Relaxed structures from a DFT study of C on Se's site in free-standing monolayer 1T-HfSe2

They can include metastable forms and reference structures, such as a clean host or a free molecule. Learned potentials proposed many of the starting structures, and made any amorphous part.

A slab (CHf36Se71, net moment 2 μB), relaxed in HSE06:
108
Lattice="22.623 0 0 -11.3115 19.5921 0 0 0 19" pbc="T T F"
Se 1.959 1.046 7.866
Se 20.664 1.047 7.865
Se 0 4.439 7.866
Se 3.769 4.353 7.946
Se 18.854 4.353 7.945
Se 11.312 17.416 7.944
Se 5.675 1.082 7.976
Se 9.43 1.084 8.009
Se 13.192 1.084 8.008
Se 16.947 1.082 7.975
Se 11.311 4.349 8.005
Se 7.546 4.352 7.989
Se 15.076 4.352 7.989
Se -1.89 7.64 7.974
Se 1.889 7.639 7.975
Se 5.656 7.625 7.989
Se 9.427 7.62 7.996
Se 13.195 7.62 7.996
Se 16.966 7.625 7.989
Se -3.769 10.891 8.008
Se 0 10.891 8.011
Se 3.768 10.89 8.007
Se 7.536 10.887 8.004
Se 11.311 10.883 7.996
Se 15.086 10.887 8.005
Se -5.65 14.149 8.008
Se 5.65 14.149 8.007
Se 9.422 14.146 7.988
Se 13.201 14.146 7.988
Se -1.885 14.151 8.021
Se 1.884 14.151 8.02
Se -7.526 17.402 7.976
Se -3.765 17.413 8.013
Se -0.001 17.414 8.021
Se 3.764 17.413 8.011
Se 7.526 17.402 7.974
Hf 3.723 0.027 9.521
Hf 18.899 0.027 9.519
Hf 0 0.255 9.542
Hf -1.665 3.138 9.543
Hf 1.664 3.138 9.543
Hf 5.573 3.265 9.513
Hf 17.049 3.265 9.512
Hf -3.729 6.46 9.512
Hf 0 6.477 9.519
Hf 3.729 6.46 9.512
Hf 7.519 6.518 9.538
Hf 15.104 6.518 9.538
Hf 11.311 13.087 9.538
Hf -9.468 16.398 9.511
Hf 9.467 16.398 9.51
Hf 7.517 0.012 9.571
Hf 11.311 0.007 9.578
Hf 15.105 0.012 9.569
Hf 9.404 3.264 9.561
Hf 13.218 3.264 9.561
Hf 11.311 6.524 9.552
Hf -5.643 9.779 9.561
Hf -1.884 9.77 9.569
Hf 1.884 9.77 9.568
Hf 5.643 9.779 9.56
Hf 9.42 9.799 9.552
Hf 13.202 9.799 9.552
Hf -7.55 13.081 9.561
Hf -3.777 13.058 9.577
Hf 0 13.053 9.58
Hf 3.777 13.058 9.576
Hf 7.55 13.081 9.559
Hf -5.678 16.341 9.57
Hf -1.893 16.331 9.581
Hf 1.893 16.331 9.58
Hf 5.678 16.341 9.568
C 0 2.177 10.288
Se 3.73 2.172 11.077
Se 7.518 2.191 11.104
Se 11.311 2.187 11.121
Se 15.105 2.191 11.103
Se 18.892 2.171 11.076
Se -1.861 5.41 11.076
Se 1.86 5.41 11.077
Se 5.637 5.432 11.094
Se 9.418 5.448 11.112
Se 13.204 5.448 11.112
Se 16.986 5.432 11.094
Se -3.771 8.681 11.102
Se 0 8.693 11.105
Se 3.771 8.681 11.102
Se 7.541 8.699 11.111
Se 11.311 8.708 11.112
Se 15.081 8.699 11.112
Se -5.664 11.969 11.121
Se -1.889 11.967 11.129
Se 1.889 11.967 11.129
Se 5.664 11.969 11.12
Se 9.434 11.977 11.111
Se 13.188 11.977 11.111
Se -3.778 15.238 11.13
Se 0 15.238 11.135
Se 3.778 15.239 11.129
Se -7.565 15.252 11.103
Se 7.565 15.252 11.101
Se 11.311 15.26 11.093
Se -9.443 18.541 11.076
Se -5.669 18.511 11.107
Se -1.889 18.51 11.131
Se 1.889 18.51 11.13
Se 5.669 18.511 11.105
Se 9.442 18.541 11.075

A slab (CHf36Se71), relaxed in HSE06:
108
Lattice="22.623 0 0 -11.3115 19.5921 0 0 0 19" pbc="T T F"
Se 2.02 0.866 7.791
Se -0.125 4.582 7.79
Se 3.668 4.295 7.861
Se 5.707 1.046 7.951
Se 9.452 1.081 8.024
Se 13.235 1.104 8.047
Se 7.517 4.334 7.976
Se 11.306 4.351 8.045
Se 18.785 4.418 8.007
Se 5.627 7.608 7.976
Se 9.416 7.613 8.03
Se -1.957 7.695 8.018
Se 1.874 7.686 7.95
Se -0.004 10.916 8.039
Se 3.777 10.911 8.023
Se 7.536 10.881 8.046
Se 1.905 14.167 8.047
Se 5.688 14.175 8.047
Se -7.512 17.315 8.019
Se 11.333 17.326 8.008
Se -3.745 17.396 8.039
Se 0.025 17.424 8.047
Se 3.814 17.44 8.049
Se 17.071 1.107 8.083
Se 21.011 1.246 8.137
Se 15.081 4.372 8.076
Se 13.185 7.622 8.077
Se 16.927 7.651 8.068
Se -3.792 10.906 8.075
Se 11.308 10.873 8.077
Se 15.071 10.878 8.087
Se -5.649 14.121 8.075
Se 9.442 14.14 8.076
Se 13.204 14.1 8.068
Se -1.874 14.157 8.06
Se 7.609 17.496 8.083
Hf 1.542 3.067 9.239
Hf 5.537 3.244 9.452
Hf 3.693 6.439 9.452
Hf 7.481 6.496 9.531
Hf 0.003 6.567 9.484
Hf -7.509 19.577 9.484
Hf 7.544 0.006 9.583
Hf 11.318 0.012 9.6
Hf 15.109 0.031 9.598
C -0.37 1.964 9.626
Hf 9.387 3.259 9.574
Hf 13.195 3.274 9.615
Hf 16.994 3.3 9.632
Hf -1.901 3.493 9.566
Hf 11.274 6.517 9.605
Hf 15.055 6.534 9.646
Hf -3.811 6.615 9.595
Hf -5.667 9.821 9.648
Hf -1.872 9.83 9.603
Hf 1.892 9.796 9.582
Hf 5.631 9.766 9.574
Hf 9.396 9.771 9.605
Hf 13.173 9.783 9.65
Hf -7.525 13.039 9.649
Hf 11.301 13.036 9.646
Hf -3.75 13.074 9.629
Hf 0.022 13.08 9.609
Hf 3.785 13.062 9.6
Hf 7.548 13.056 9.615
Hf -9.374 16.25 9.596
Hf -5.62 16.322 9.604
Hf -1.858 16.337 9.609
Hf 1.92 16.347 9.601
Hf 5.696 16.334 9.598
Hf 9.47 16.333 9.632
Hf -11.123 19.465 9.568
Hf 18.894 0.024 9.71
Se 3.555 2.19 10.932
Se 1.789 5.25 10.931
Se 5.566 5.391 11.043
Se 7.449 2.199 11.083
Se 11.283 2.187 11.148
Se 9.365 5.43 11.128
Se 3.744 8.617 11.083
Se 0.016 8.714 11.119
Se 7.5 8.66 11.128
Se 5.651 11.944 11.148
Se -5.643 18.515 11.12
Se 15.091 2.19 11.167
Se 18.931 2.261 11.157
Se 13.167 5.441 11.182
Se -1.84 5.532 11.162
Se 16.974 5.475 11.184
Se -3.76 8.73 11.187
Se 11.276 8.687 11.179
Se 15.072 8.712 11.202
Se 9.41 11.948 11.182
Se -5.64 11.982 11.21
Se -1.861 11.991 11.178
Se 1.91 11.981 11.153
Se 13.196 11.962 11.202
Se -7.516 15.236 11.188
Se 7.557 15.24 11.167
Se 11.343 15.228 11.185
Se -3.743 15.25 11.179
Se 0.034 15.258 11.164
Se 3.81 15.262 11.152
Se -9.326 18.498 11.163
Se -1.866 18.522 11.153
Se 1.926 18.526 11.152
Se 5.705 18.532 11.181
Se 9.538 18.529 11.159

A slab (CHf36Se71, charge -1, net moment 1 μB), relaxed in r2SCAN+rVV10:
108
Lattice="22.5286 0 0 -11.2643 19.5103 0 0 0 19" pbc="T T F"
Se 1.946 1.044 7.865
Se 20.582 1.044 7.865
Se 3.754 4.334 7.939
Se 18.775 4.334 7.938
Se 0 4.415 7.864
Se 11.264 17.346 7.936
Se 5.654 1.075 7.974
Se 9.391 1.077 8.011
Se 13.137 1.077 8.011
Se 16.874 1.074 7.975
Se 7.518 4.335 7.988
Se 11.264 4.331 8.006
Se 15.01 4.335 7.987
Se -1.882 7.613 7.972
Se 1.881 7.613 7.973
Se 5.635 7.596 7.987
Se 9.388 7.588 7.994
Se 13.141 7.588 7.994
Se 16.893 7.597 7.986
Se -3.752 10.847 8.009
Se 0 10.848 8.014
Se 3.751 10.847 8.009
Se 7.504 10.841 8.003
Se 11.265 10.837 7.992
Se 15.025 10.842 8.003
Se -5.624 14.09 8.009
Se -1.875 14.093 8.026
Se 1.875 14.093 8.026
Se 5.623 14.091 8.008
Se 9.381 14.084 7.983
Se 13.149 14.083 7.983
Se -7.49 17.328 7.973
Se -3.748 17.339 8.016
Se 0 17.34 8.027
Se 3.747 17.339 8.016
Se 7.489 17.33 7.973
Hf 3.705 0.027 9.512
Hf 18.823 0.028 9.514
Hf 0 0.249 9.544
Hf -1.662 3.127 9.544
Hf 1.662 3.127 9.544
Hf 5.551 3.251 9.502
Hf 16.977 3.251 9.5
Hf -3.715 6.433 9.499
Hf 0 6.448 9.508
Hf 3.715 6.432 9.501
Hf 7.487 6.491 9.537
Hf 11.264 6.498 9.549
Hf 15.042 6.49 9.537
Hf 9.38 9.759 9.546
Hf 13.148 9.759 9.546
Hf 11.264 13.032 9.531
Hf -9.429 16.328 9.497
Hf 9.427 16.329 9.496
Hf 7.484 0.012 9.572
Hf 11.263 0.008 9.578
Hf 15.043 0.012 9.573
Hf 9.366 3.25 9.558
Hf 13.162 3.249 9.558
Hf -5.618 9.738 9.558
Hf -1.875 9.729 9.57
Hf 1.874 9.728 9.571
Hf 5.618 9.738 9.558
Hf -7.518 13.028 9.557
Hf -3.761 13.003 9.577
Hf 0 13 9.582
Hf 3.76 13.002 9.576
Hf 7.518 13.028 9.555
Hf -5.654 16.273 9.571
Hf -1.886 16.265 9.584
Hf 1.886 16.264 9.584
Hf 5.654 16.274 9.57
C 0 2.167 10.297
Se 3.714 2.165 11.07
Se 7.483 2.185 11.099
Se 11.264 2.18 11.119
Se 15.045 2.185 11.099
Se 18.814 2.166 11.069
Se -1.853 5.387 11.067
Se 1.853 5.387 11.068
Se 5.611 5.408 11.085
Se 9.379 5.425 11.107
Se 13.149 5.425 11.106
Se 16.918 5.407 11.084
Se -3.755 8.64 11.096
Se 3.755 8.64 11.096
Se 0 8.651 11.101
Se 7.51 8.663 11.105
Se 11.264 8.673 11.105
Se 15.018 8.663 11.105
Se -5.642 11.918 11.117
Se -1.882 11.916 11.128
Se 1.882 11.916 11.129
Se 5.642 11.918 11.116
Se 9.396 11.929 11.103
Se 13.131 11.928 11.103
Se -7.538 15.19 11.095
Se -3.764 15.175 11.129
Se 0 15.175 11.136
Se 3.764 15.175 11.129
Se 7.538 15.189 11.095
Se 11.264 15.199 11.08
Se -5.65 18.437 11.102
Se -1.882 18.435 11.13
Se 1.881 18.435 11.13
Se 5.649 18.436 11.102
Se -9.405 18.462 11.067
Se 9.405 18.462 11.068

A slab (CHf36Se71, charge -1, net moment 1 μB), relaxed in HSE06:
108
Lattice="22.623 0 0 -11.3115 19.5921 0 0 0 19" pbc="T T F"
Se 1.958 1.041 7.862
Se 20.665 1.042 7.86
Se 3.773 4.35 7.937
Se 18.855 4.349 7.935
Se 0.001 4.439 7.86
Se 11.314 17.406 7.938
Se 5.677 1.078 7.977
Se 9.431 1.08 8.015
Se 13.191 1.079 8.014
Se 16.946 1.076 7.973
Se 7.55 4.347 7.988
Se 11.312 4.343 8.007
Se 15.074 4.347 7.986
Se -1.886 7.642 7.97
Se 1.89 7.642 7.971
Se 5.659 7.623 7.983
Se 9.429 7.616 7.993
Se 13.196 7.616 7.992
Se 16.967 7.625 7.983
Se -3.767 10.893 8.009
Se 0.001 10.893 8.015
Se 3.768 10.891 8.008
Se 7.537 10.885 8.002
Se 11.313 10.879 7.992
Se 15.088 10.885 8.003
Se -5.649 14.149 8.013
Se 5.649 14.148 8.009
Se 9.423 14.141 7.985
Se 13.204 14.142 7.986
Se -1.884 14.151 8.028
Se 1.883 14.151 8.027
Se -7.524 17.397 7.976
Se -3.764 17.41 8.02
Se -0.001 17.412 8.03
Se 3.764 17.409 8.018
Se 7.523 17.397 7.974
Hf 3.721 0.024 9.517
Hf 18.903 0.026 9.515
Hf -0.001 0.259 9.537
Hf -1.664 3.139 9.536
Hf 1.662 3.139 9.536
Hf 5.569 3.264 9.507
Hf 17.052 3.265 9.5
Hf -3.728 6.457 9.496
Hf 0.001 6.475 9.513
Hf 3.729 6.457 9.499
Hf 7.518 6.515 9.532
Hf 11.312 6.522 9.548
Hf 15.105 6.516 9.531
Hf 9.419 9.797 9.546
Hf 13.203 9.797 9.547
Hf 11.312 13.083 9.533
Hf 9.471 16.399 9.504
Hf 13.155 16.394 9.51
Hf 7.516 0.013 9.574
Hf 11.311 0.007 9.585
Hf 15.107 0.012 9.572
Hf 9.403 3.263 9.563
Hf 13.219 3.261 9.561
Hf -5.641 9.777 9.557
Hf -1.883 9.769 9.569
Hf 1.884 9.768 9.569
Hf 5.642 9.778 9.556
Hf -7.551 13.079 9.56
Hf -3.777 13.058 9.581
Hf 0 13.052 9.585
Hf 3.777 13.057 9.579
Hf 7.551 13.082 9.557
Hf -5.679 16.341 9.574
Hf -1.894 16.331 9.589
Hf 1.894 16.331 9.587
Hf 5.679 16.34 9.572
C 0 2.177 10.285
Se 3.725 2.174 11.071
Se 7.514 2.195 11.103
Se 11.312 2.19 11.124
Se 15.11 2.195 11.1
Se 18.895 2.174 11.069
Se -1.862 5.411 11.067
Se 1.861 5.412 11.068
Se 5.634 5.434 11.086
Se 16.989 5.432 11.082
Se 9.417 5.451 11.109
Se 13.206 5.45 11.107
Se -3.772 8.676 11.096
Se -0.001 8.692 11.102
Se 3.772 8.678 11.096
Se 7.541 8.699 11.105
Se 11.311 8.708 11.105
Se 15.081 8.697 11.105
Se -5.666 11.966 11.12
Se -1.89 11.966 11.131
Se 1.889 11.966 11.131
Se 5.665 11.966 11.117
Se 9.434 11.976 11.106
Se 13.186 11.974 11.107
Se -7.568 15.25 11.101
Se -3.781 15.239 11.135
Se -0.001 15.239 11.14
Se 3.779 15.238 11.132
Se 7.567 15.25 11.099
Se 11.309 15.258 11.087
Se -9.446 18.542 11.07
Se -5.673 18.514 11.108
Se -1.892 18.512 11.136
Se 1.89 18.512 11.134
Se 5.672 18.513 11.105
Se 9.442 18.54 11.07

A slab (CHf36Se71, charge -2), relaxed in r2SCAN+rVV10:
108
Lattice="22.5286 0 0 -11.2643 19.5103 0 0 0 19" pbc="T T F"
Se 1.947 1.043 7.856
Se 20.581 1.043 7.856
Se 3.757 4.337 7.927
Se 18.773 4.337 7.929
Se 0 4.418 7.855
Se 11.265 17.34 7.928
Se 5.656 1.073 7.972
Se 9.392 1.075 8.016
Se 13.135 1.076 8.016
Se 16.872 1.073 7.972
Se 7.521 4.334 7.986
Se 11.264 4.329 8.008
Se 15.008 4.334 7.986
Se -1.881 7.614 7.973
Se 1.879 7.614 7.972
Se 5.635 7.598 7.985
Se 9.389 7.589 7.996
Se 13.139 7.589 7.997
Se 16.893 7.598 7.987
Se -3.751 10.849 8.019
Se -0.001 10.85 8.024
Se 3.75 10.849 8.015
Se 7.504 10.843 8.007
Se 11.265 10.837 7.996
Se 15.025 10.843 8.01
Se -5.622 14.089 8.019
Se -1.876 14.092 8.038
Se 1.874 14.092 8.036
Se 5.621 14.09 8.015
Se 9.38 14.082 7.985
Se 13.15 14.082 7.987
Se -7.487 17.326 7.973
Se -3.746 17.337 8.024
Se -0.001 17.339 8.037
Se 3.745 17.338 8.022
Se 7.488 17.328 7.971
Hf 3.703 0.029 9.507
Hf 18.824 0.03 9.507
Hf 0 0.254 9.534
Hf -1.659 3.127 9.532
Hf 1.658 3.127 9.532
Hf 5.546 3.252 9.492
Hf 16.979 3.254 9.493
Hf -3.714 6.43 9.495
Hf 0.001 6.449 9.507
Hf 3.717 6.431 9.492
Hf 7.488 6.49 9.532
Hf 15.041 6.491 9.533
Hf 9.38 9.759 9.55
Hf 11.264 13.033 9.533
Hf 9.43 16.331 9.492
Hf 13.098 16.33 9.493
Hf 7.485 0.013 9.575
Hf 11.264 0.008 9.586
Hf 15.044 0.013 9.573
Hf 9.364 3.249 9.56
Hf 13.163 3.249 9.561
Hf 11.265 6.496 9.55
Hf -5.619 9.738 9.563
Hf -1.877 9.728 9.576
Hf 1.877 9.728 9.574
Hf 5.619 9.739 9.559
Hf 13.147 9.759 9.551
Hf -7.518 13.028 9.563
Hf -3.762 13.004 9.589
Hf 0 12.997 9.593
Hf 3.761 13.004 9.585
Hf 7.518 13.028 9.559
Hf -5.656 16.275 9.576
Hf -1.886 16.264 9.594
Hf 1.885 16.264 9.592
Hf 5.656 16.274 9.572
C -0.001 2.17 10.287
Se 3.711 2.165 11.06
Se 7.48 2.187 11.096
Se 11.264 2.181 11.122
Se 15.048 2.187 11.096
Se 18.817 2.166 11.059
Se -1.854 5.382 11.06
Se 1.854 5.382 11.059
Se 5.61 5.407 11.077
Se 9.377 5.426 11.106
Se 13.15 5.426 11.106
Se 16.917 5.407 11.078
Se -3.756 8.636 11.098
Se 0.001 8.648 11.102
Se 3.757 8.637 11.095
Se 7.511 8.66 11.105
Se 11.263 8.671 11.106
Se 15.017 8.66 11.108
Se -5.644 11.916 11.125
Se -1.882 11.913 11.138
Se 1.883 11.913 11.136
Se 5.644 11.916 11.121
Se 9.397 11.927 11.105
Se 13.13 11.927 11.107
Se -7.541 15.191 11.098
Se -3.766 15.176 11.138
Se 0 15.175 11.145
Se 3.766 15.176 11.135
Se 7.54 15.191 11.095
Se 11.264 15.2 11.077
Se -5.652 18.439 11.103
Se -1.884 18.436 11.136
Se 1.884 18.436 11.136
Se 5.651 18.437 11.101
Se -9.408 18.466 11.06
Se 9.407 18.465 11.059

A slab (CHf36Se71, charge -2), relaxed in HSE06:
108
Lattice="22.623 0 0 -11.3115 19.5921 0 0 0 19" pbc="T T F"
Se 1.962 1.045 7.856
Se 20.663 1.047 7.853
Se 0 4.44 7.853
Se 3.776 4.353 7.927
Se 18.849 4.356 7.931
Se 11.315 17.409 7.926
Se 5.682 1.076 7.98
Se 9.432 1.081 8.027
Se 13.188 1.083 8.024
Se 16.941 1.079 7.973
Se 7.555 4.349 7.991
Se 11.312 4.347 8.019
Se 15.069 4.353 7.994
Se -1.89 7.648 7.973
Se 1.887 7.646 7.966
Se 5.662 7.628 7.981
Se 9.432 7.619 7.999
Se 13.195 7.621 8.005
Se 16.962 7.632 7.993
Se -3.77 10.896 8.023
Se -0.003 10.897 8.02
Se 3.766 10.894 8.006
Se 7.539 10.886 8.002
Se 11.315 10.88 7.999
Se 15.088 10.888 8.018
Se -5.646 14.149 8.027
Se 5.646 14.15 8.006
Se 9.422 14.14 7.98
Se 13.208 14.14 7.99
Se -1.887 14.154 8.042
Se 1.879 14.154 8.032
Se -7.516 17.399 7.979
Se -3.763 17.411 8.034
Se -0.004 17.415 8.043
Se 3.759 17.413 8.02
Se 7.52 17.402 7.966
Hf 3.719 0.029 9.514
Hf 18.903 0.03 9.506
Hf 0 0.261 9.53
Hf -1.661 3.137 9.531
Hf 1.661 3.137 9.529
Hf 5.569 3.267 9.498
Hf 17.053 3.267 9.497
Hf -3.728 6.456 9.497
Hf 0.001 6.475 9.506
Hf 3.73 6.457 9.488
Hf 7.519 6.518 9.533
Hf 15.105 6.519 9.541
Hf 9.42 9.8 9.55
Hf 11.311 13.087 9.532
Hf 9.471 16.401 9.487
Hf 13.152 16.4 9.497
Hf 7.516 0.014 9.586
Hf 11.312 0.008 9.597
Hf 15.107 0.013 9.576
Hf 9.403 3.263 9.571
Hf 13.219 3.263 9.571
Hf 11.312 6.524 9.558
Hf -5.642 9.778 9.57
Hf -1.884 9.769 9.575
Hf 1.884 9.769 9.566
Hf 5.642 9.779 9.552
Hf 13.203 9.801 9.558
Hf -7.55 13.083 9.571
Hf -3.778 13.059 9.596
Hf 0 13.052 9.591
Hf 3.777 13.059 9.576
Hf 7.55 13.084 9.551
Hf -5.68 16.343 9.586
Hf -1.894 16.332 9.602
Hf 1.894 16.332 9.592
Hf 5.68 16.343 9.566
C 0.001 2.177 10.278
Se 3.726 2.176 11.065
Se 7.51 2.198 11.106
Se 11.312 2.191 11.133
Se 15.114 2.194 11.102
Se 18.897 2.172 11.061
Se -1.859 5.407 11.061
Se 1.862 5.409 11.057
Se 5.631 5.433 11.078
Se 16.992 5.429 11.083
Se 9.414 5.452 11.113
Se 13.206 5.45 11.116
Se -3.769 8.672 11.101
Se 0.003 8.687 11.099
Se 3.772 8.675 11.088
Se 7.539 8.699 11.103
Se 11.308 8.71 11.112
Se 15.081 8.696 11.116
Se -5.667 11.966 11.132
Se -1.886 11.963 11.139
Se 1.893 11.963 11.129
Se 5.667 11.967 11.111
Se 9.433 11.98 11.103
Se 13.183 11.979 11.113
Se -3.78 15.239 11.147
Se 0.004 15.237 11.147
Se 3.784 15.237 11.129
Se -7.575 15.255 11.105
Se 7.571 15.254 11.087
Se 11.308 15.265 11.077
Se -9.448 18.543 11.064
Se -5.677 18.516 11.113
Se -1.891 18.513 11.147
Se 1.894 18.51 11.14
Se 5.676 18.512 11.099
Se 9.444 18.54 11.057

A slab (CHf36Se71, charge +2), relaxed in HSE06:
108
Lattice="22.623 0 0 -11.3115 19.5921 0 0 0 19" pbc="T T F"
Se 0.007 4.354 7.799
Se 18.695 4.447 7.835
Se 16.948 1.086 7.94
Se 3.932 4.445 7.866
Se 11.315 17.217 7.864
Se 1.857 1.103 7.972
Se 5.672 1.09 7.971
Se 9.431 1.099 7.992
Se 13.182 1.098 7.977
Se 20.771 1.096 7.951
Se 7.589 4.382 8.007
Se 11.305 4.375 8.022
Se 15.027 4.383 7.98
Se -1.862 7.602 7.983
Se 1.872 7.6 7.994
Se 5.703 7.642 8.023
Se 16.92 7.647 8.001
Se -3.796 10.874 7.997
Se 0.003 10.876 7.973
Se 3.798 10.869 8.005
Se 15.06 10.877 8.049
Se -5.673 14.125 8.015
Se -1.893 14.138 7.981
Se 1.892 14.135 7.978
Se 5.673 14.117 8.008
Se 9.434 14.105 8.042
Se 13.19 14.109 8.046
Se -7.549 17.374 7.985
Se -3.771 17.403 7.976
Se -0.004 17.407 7.971
Se 3.767 17.397 7.958
Se 7.551 17.366 7.966
Se 9.436 7.63 8.066
Se 13.178 7.632 8.056
Se 7.56 10.872 8.056
Se 11.309 10.874 8.078
Hf 11.311 19.285 9.244
Hf 20.433 3.32 9.347
Hf 2.191 3.324 9.375
C 0 3.358 9.411
Hf 5.772 3.27 9.537
Hf 16.85 3.27 9.5
Hf 3.819 6.575 9.535
Hf 18.805 6.574 9.509
Hf -1.906 9.827 9.513
Hf 1.906 9.827 9.521
Hf 0 13.061 9.53
Hf -5.627 16.314 9.54
Hf -1.875 16.317 9.536
Hf 1.874 16.317 9.528
Hf 5.627 16.314 9.522
Hf -7.506 19.554 9.497
Hf -3.749 19.574 9.528
Hf 0 19.575 9.534
Hf 3.749 19.574 9.502
Hf 7.505 19.553 9.468
Hf 9.458 3.259 9.581
Hf 13.165 3.259 9.564
Hf 7.569 6.541 9.624
Hf 11.312 6.533 9.627
Hf 15.055 6.541 9.6
Hf 0 6.634 9.609
Hf 5.671 9.798 9.611
Hf 9.436 9.788 9.647
Hf 13.187 9.787 9.64
Hf 16.952 9.798 9.596
Hf 7.526 13.024 9.609
Hf 11.312 13.03 9.647
Hf 15.097 13.024 9.611
Hf -3.766 13.067 9.553
Hf 3.766 13.067 9.552
Hf -9.37 16.234 9.599
Hf 9.369 16.233 9.589
Se 18.848 2.168 11.025
Se -1.887 5.352 11.01
Se 1.88 5.359 11.029
Se -9.51 18.555 11.005
Se 9.499 18.557 10.993
Se 11.318 2.148 11.127
Se 3.771 2.168 11.056
Se 7.548 2.153 11.119
Se 15.083 2.153 11.091
Se 5.643 5.424 11.117
Se 16.981 5.418 11.087
Se -3.748 8.684 11.104
Se -0.003 8.717 11.117
Se 3.746 8.691 11.121
Se -5.632 11.971 11.15
Se -1.874 11.956 11.099
Se 1.874 11.959 11.102
Se -3.761 15.237 11.109
Se 0.003 15.229 11.094
Se 3.764 15.242 11.1
Se 7.515 15.255 11.14
Se 11.308 15.253 11.144
Se -5.668 18.507 11.089
Se -1.886 18.492 11.096
Se 1.895 18.494 11.085
Se 5.668 18.51 11.064
Se 9.429 5.418 11.168
Se 13.203 5.416 11.154
Se 7.529 8.701 11.187
Se 11.315 8.696 11.201
Se 15.097 8.695 11.17
Se 5.632 11.978 11.154
Se 9.412 11.974 11.193
Se 13.211 11.97 11.191
Se -7.519 15.25 11.15

A slab (CHf36Se71, charge +1, net moment 1 μB), relaxed in HSE06:
108
Lattice="22.623 0 0 -11.3115 19.5921 0 0 0 19" pbc="T T F"
Se 2 0.922 7.806
Se -0.085 4.539 7.804
Se 3.688 4.307 7.898
Se 5.701 1.069 7.959
Se 9.451 1.09 8.021
Se 13.23 1.108 8.043
Se 7.507 4.338 8.004
Se 11.304 4.353 8.047
Se 18.763 4.429 7.955
Se 5.624 7.598 8.004
Se 9.408 7.609 8.042
Se -1.941 7.685 7.992
Se 1.891 7.669 7.96
Se 16.918 7.651 8.036
Se -3.791 10.904 8.04
Se 0.004 10.914 8.016
Se 3.784 10.905 8.022
Se 7.536 10.878 8.047
Se -5.649 14.123 8.039
Se 13.2 14.092 8.035
Se -1.871 14.159 8.031
Se 1.91 14.168 8.033
Se 5.689 14.169 8.044
Se -7.512 17.334 7.991
Se 11.331 17.303 7.957
Se -3.743 17.404 8.015
Se 0.028 17.428 8.033
Se 3.812 17.439 8.044
Se 17.063 1.099 8.085
Se 20.969 1.222 8.125
Se 15.081 4.368 8.064
Se 13.178 7.618 8.065
Se 11.301 10.869 8.065
Se 15.065 10.875 8.056
Se 9.437 14.141 8.063
Se 7.597 17.492 8.085
Hf 1.695 3.156 9.236
Hf 5.588 3.239 9.515
Hf -1.96 3.535 9.492
Hf 3.713 6.485 9.516
Hf 0.003 6.594 9.479
Hf -11.116 19.392 9.496
Hf -7.485 19.563 9.478
Hf 11.317 0.008 9.592
Hf 15.088 0.025 9.59
C -0.445 1.92 9.551
Hf 9.4 3.262 9.584
Hf 13.186 3.279 9.616
Hf 16.964 3.3 9.624
Hf 7.496 6.505 9.567
Hf 11.279 6.524 9.611
Hf 15.052 6.541 9.632
Hf -3.825 6.636 9.565
Hf -5.672 9.827 9.617
Hf -1.878 9.839 9.569
Hf 1.889 9.813 9.568
Hf 5.64 9.775 9.584
Hf 9.404 9.772 9.611
Hf 13.175 9.784 9.633
Hf -7.523 13.032 9.616
Hf 7.548 13.045 9.616
Hf 11.306 13.03 9.632
Hf -3.75 13.074 9.595
Hf 0.018 13.083 9.587
Hf 3.78 13.063 9.593
Hf -9.363 16.227 9.564
Hf -5.616 16.312 9.569
Hf -1.858 16.333 9.587
Hf 1.912 16.342 9.59
Hf 5.68 16.319 9.591
Hf 9.454 16.306 9.624
Hf -3.755 19.587 9.567
Hf 7.532 19.586 9.726
Se 3.561 2.18 10.956
Se 1.784 5.259 10.957
Se 7.467 2.18 11.105
Se 18.964 2.273 11.123
Se 5.575 5.395 11.085
Se 9.378 5.428 11.144
Se -1.858 5.524 11.122
Se 3.736 8.643 11.105
Se 0.007 8.713 11.104
Se 7.504 8.673 11.144
Se -1.865 11.988 11.15
Se 1.901 11.98 11.142
Se -3.748 15.248 11.15
Se 0.027 15.254 11.148
Se 3.803 15.259 11.149
Se -9.341 18.485 11.123
Se -5.648 18.508 11.104
Se -1.871 18.514 11.142
Se 1.919 18.522 11.149
Se 9.563 18.549 11.126
Se 11.29 2.182 11.151
Se 15.099 2.19 11.164
Se 13.176 5.444 11.179
Se 16.98 5.479 11.161
Se -3.759 8.735 11.156
Se 11.286 8.693 11.178
Se 15.079 8.717 11.182
Se -5.638 11.984 11.178
Se 5.649 11.952 11.151
Se 9.417 11.954 11.179
Se 13.203 11.966 11.182
Se -7.512 15.235 11.155
Se 7.561 15.246 11.165
Se 11.35 15.231 11.161
Se 5.686 18.521 11.196
